Relaxed crystal structures

ZrSi2PoO8 (I-4m2), relaxed in r2SCAN:
{"group": "I-4m2", "cell": {"a": 6.791, "c": 6.07}, "sites": [["Zr", "2a", 0, 0, 0], ["Po", "2c", 0, 0.5, 0.25], ["Si", "2b", 0, 0, 0.5], ["Si", "2d", 0, 0.5, 0.75], ["O", "8i", 0.1751, 0, 0.6826], ["O", "8i", 0.3137, 0, 0.0793]]}

ThSi2PoO8 (I-4m2), relaxed in r2SCAN:
{"group": "I-4m2", "cell": {"a": 7.053, "c": 6.257}, "sites": [["Th", "2a", 0, 0, 0], ["Po", "2c", 0, 0.5, 0.25], ["Si", "2b", 0, 0, 0.5], ["Si", "2d", 0, 0.5, 0.75], ["O", "8i", 0.1794, 0, 0.6664], ["O", "8i", 0.3256, 0, 0.0783]]}

HfSi2PoO8 (I-4m2), relaxed in r2SCAN:
{"group": "I-4m2", "cell": {"a": 6.768, "c": 6.06}, "sites": [["Hf", "2a", 0, 0, 0], ["Po", "2c", 0, 0.5, 0.25], ["Si", "2b", 0, 0, 0.5], ["Si", "2d", 0, 0.5, 0.75], ["O", "8i", 0.1747, 0, 0.6839], ["O", "8i", 0.3125, 0, 0.0796]]}

HfSi2PoO8 (I-4), relaxed in r2SCAN:
{"group": "I-4", "cell": {"a": 4.803, "c": 10.809}, "sites": [["Hf", "2b", 0, 0, 0.5], ["Po", "2c", 0, 0.5, 0.25], ["Si", "2a", 0, 0, 0], ["Si", "2d", 0, 0.5, 0.75], ["O", "8g", 0.1596, 0.7427, 0.0723], ["O", "8g", 0.8602, 0.7549, 0.669]]}

HfSi2PoO8 (C2/m), relaxed in r2SCAN:
{"group": "C2/m", "cell": {"a": 8.137, "b": 5.495, "c": 6.956, "beta": 89.85}, "sites": [["Hf", "2a", 0, 0, 0], ["Po", "2c", 0, 0, 0.5], ["Si", "4i", 0.3557, 0, 0.2436], ["O", "4i", 0.2404, 0, 0.0587], ["O", "4i", 0.2642, 0, 0.4487], ["O", "8j", 0.4705, 0.2501, 0.2334]]}
